Relaxed structures: P42/mnm CrO2(110) on P6/mmm NbB2(10-11)

3 cells of CrO2(110) on 4 of NbB2(10-11), with [1-10] along [1-210]; the film is strained by −0.6% and −2.4% in the plane and +1.6% along its normal. The learned potential PET-MAD placed the film on the substrate, for up to three pairs of terminations. DFT then relaxed up to 6 Å on each side of the interface, with the rest of the substrate held and the rest of the film rigid, and the same atoms of each slab alone.

The interface (48 B, 24 Cr, 24 Nb and 48 O atoms), relaxed in r2SCAN+rVV10:
144
Lattice="-6.1965 0 0 0 -8.5368 0 0 0 38.4" pbc="T T F"
B -6.195 -6.623 6.911
B -3.097 -6.623 6.911
B -4.646 -2.355 6.911
B -1.548 -2.355 6.911
Nb -4.645 -8.415 7.301
Nb -1.547 -8.415 7.301
B -4.646 -5.993 7.318
B -1.548 -5.993 7.318
Nb -6.194 -4.146 7.301
Nb -3.096 -4.146 7.301
B -6.196 -1.725 7.318
B -3.097 -1.725 7.318
B -4.646 -4.895 8.94
B -1.548 -4.895 8.94
B -6.196 -0.627 8.94
B -3.097 -0.627 8.94
Nb -6.195 -6.731 9.304
Nb -3.097 -6.731 9.304
Nb -4.646 -2.463 9.304
Nb -1.548 -2.463 9.304
B -3.098 -4.322 9.633
B 0 -4.322 9.633
B -4.647 -0.053 9.633
B -1.549 -0.053 9.633
B -4.647 -7.458 11.03
B -1.549 -7.458 11.03
B -3.098 -3.189 11.03
B 0 -3.189 11.03
Nb -4.647 -5.045 11.378
Nb -1.548 -5.045 11.378
Nb -6.196 -0.776 11.378
Nb -3.098 -0.776 11.378
B -3.098 -6.913 11.728
B 0 -6.913 11.728
B -4.647 -2.645 11.728
B -1.549 -2.645 11.728
B -3.098 -5.789 13.12
B 0 -5.789 13.12
B -4.647 -1.52 13.12
B -1.549 -1.52 13.12
Nb -1.549 -7.655 13.459
Nb -4.647 -7.641 13.475
Nb -6.191 -3.355 13.463
Nb -3.104 -3.356 13.463
B -4.647 -5.218 13.793
B -1.549 -5.226 13.812
B -3.092 -0.951 13.85
B -0.006 -0.951 13.85
B -4.647 -4.082 15.187
B -1.549 -4.056 15.183
B -6.191 -8.353 15.294
B -3.103 -8.353 15.294
Nb -6.19 -5.922 15.467
Nb -3.104 -5.922 15.467
Nb -4.647 -1.666 15.562
Nb -1.549 -1.626 15.615
B -3.09 -3.512 15.9
B -0.008 -3.513 15.9
B -4.647 -7.793 16.005
B -1.549 -7.797 16.008
B -1.549 -6.579 17.273
B -6.188 -2.426 17.392
B -3.106 -2.425 17.391
Nb -4.647 -4.257 17.483
B -4.647 -6.685 17.622
Nb -1.549 -4.329 17.582
B -6.17 -6.034 17.825
B -3.124 -6.034 17.824
Nb -6.17 -8.486 17.851
Nb -3.125 -8.486 17.857
B -4.647 -1.825 17.889
B -1.548 -2.038 18.123
O -1.548 -7.826 19.138
O -1.548 -4.604 19.526
O -1.548 -1.875 19.488
O -5.865 -0.343 20.212
O -3.43 -0.341 20.205
O -5.859 -6.084 20.59
O -3.436 -6.084 20.59
O -5.845 -3.296 20.61
O -3.451 -3.297 20.607
Cr -4.648 -1.832 20.654
Cr -1.549 -0.417 20.731
Cr -4.648 -7.495 20.79
Cr -1.55 -6.08 20.751
Cr -1.55 -3.27 20.831
Cr -4.647 -4.673 20.931
O -1.55 -7.539 21.913
O -1.55 -4.714 21.998
O -1.55 -1.794 21.978
O -4.645 -1.799 22.541
O -4.646 -7.539 22.579
O -4.646 -4.691 22.656
Cr -1.548 -7.533 23.893
Cr -4.646 -6.121 23.924
O -2.78 -6.115 23.874
O -0.316 -6.116 23.873
Cr -1.548 -4.691 23.91
O -2.778 -3.258 23.859
O -0.319 -3.257 23.859
Cr -4.646 -3.233 23.891
Cr -1.548 -1.833 23.904
Cr -4.646 -0.424 23.858
O -2.779 -0.412 23.871
O -0.318 -0.412 23.87
O -4.647 -7.529 25.109
O -4.647 -4.683 25.109
O -4.647 -1.837 25.109
O -1.548 -7.529 25.776
O -1.548 -4.683 25.776
O -1.548 -1.837 25.776
Cr -4.647 -7.529 27.025
O -5.87 -6.106 27.025
O -3.423 -6.106 27.025
Cr -1.548 -6.106 27.025
Cr -4.647 -4.683 27.025
O -5.87 -3.26 27.025
O -3.423 -3.26 27.025
Cr -1.548 -3.26 27.025
Cr -4.647 -1.837 27.025
O -5.87 -0.414 27.025
O -3.423 -0.414 27.025
Cr -1.548 -0.414 27.025
O -1.548 -7.529 28.275
O -1.548 -4.683 28.275
O -1.548 -1.837 28.275
O -4.647 -7.529 28.941
O -4.647 -4.683 28.941
O -4.647 -1.837 28.941
Cr -1.548 -7.529 30.191
Cr -4.647 -6.106 30.191
O -2.771 -6.106 30.191
O -0.325 -6.106 30.191
Cr -1.548 -4.683 30.191
Cr -4.647 -3.26 30.191
O -2.771 -3.26 30.191
O -0.325 -3.26 30.191
Cr -1.548 -1.837 30.191
Cr -4.647 -0.414 30.191
O -2.771 -0.414 30.191
O -0.325 -0.414 30.191
O -4.647 -7.529 31.44
O -4.647 -4.683 31.44
O -4.647 -1.837 31.44

The strained slab of P42/mnm CrO2(110) alone (24 Cr and 48 O atoms), relaxed in r2SCAN+rVV10:
72
Lattice="-6.1965 0 0 0 -8.5368 0 0 0 25.6" pbc="T T F"
O -1.529 -7.816 6.897
O -1.529 -4.97 6.897
O -1.529 -2.124 6.897
Cr -1.53 -6.398 7.947
Cr -1.53 -3.552 7.947
Cr -1.53 -0.707 7.947
O -5.816 -6.395 7.974
O -3.44 -6.395 7.974
O -5.816 -3.55 7.974
O -3.44 -3.55 7.974
O -5.816 -0.704 7.974
O -3.44 -0.704 7.974
Cr -4.628 -7.817 8.242
Cr -4.628 -4.971 8.242
Cr -4.628 -2.125 8.242
O -1.53 -7.823 9.307
O -1.53 -4.977 9.307
O -1.53 -2.132 9.307
O -4.628 -7.818 9.995
O -4.628 -4.972 9.995
O -4.628 -2.127 9.995
Cr -1.53 -7.818 11.183
O -2.759 -6.396 11.22
O -0.3 -6.396 11.22
Cr -1.53 -4.973 11.183
O -2.759 -3.551 11.22
O -0.3 -3.551 11.22
Cr -1.53 -2.127 11.183
O -2.759 -0.705 11.22
O -0.3 -0.705 11.22
Cr -4.628 -6.397 11.279
Cr -4.628 -3.551 11.279
Cr -4.628 -0.705 11.279
O -4.628 -7.82 12.467
O -4.628 -4.974 12.467
O -4.628 -2.128 12.467
O -1.529 -7.82 13.133
O -1.529 -4.974 13.133
O -1.529 -2.128 13.133
Cr -4.628 -7.82 14.383
O -5.851 -6.397 14.383
O -3.405 -6.397 14.383
Cr -1.529 -6.397 14.383
Cr -4.628 -4.974 14.383
O -5.851 -3.551 14.383
O -3.405 -3.551 14.383
Cr -1.529 -3.551 14.383
Cr -4.628 -2.128 14.383
O -5.851 -0.706 14.383
O -3.405 -0.706 14.383
Cr -1.529 -0.706 14.383
O -1.529 -7.82 15.632
O -1.529 -4.974 15.632
O -1.529 -2.128 15.632
O -4.628 -7.82 16.299
O -4.628 -4.974 16.299
O -4.628 -2.128 16.299
Cr -1.529 -7.82 17.548
Cr -4.628 -6.397 17.548
O -2.752 -6.397 17.548
O -0.306 -6.397 17.548
Cr -1.529 -4.974 17.548
Cr -4.628 -3.551 17.548
O -2.752 -3.551 17.548
O -0.306 -3.551 17.548
Cr -1.529 -2.128 17.548
Cr -4.628 -0.706 17.548
O -2.752 -0.706 17.548
O -0.306 -0.706 17.548
O -4.628 -7.82 18.798
O -4.628 -4.974 18.798
O -4.628 -2.128 18.798
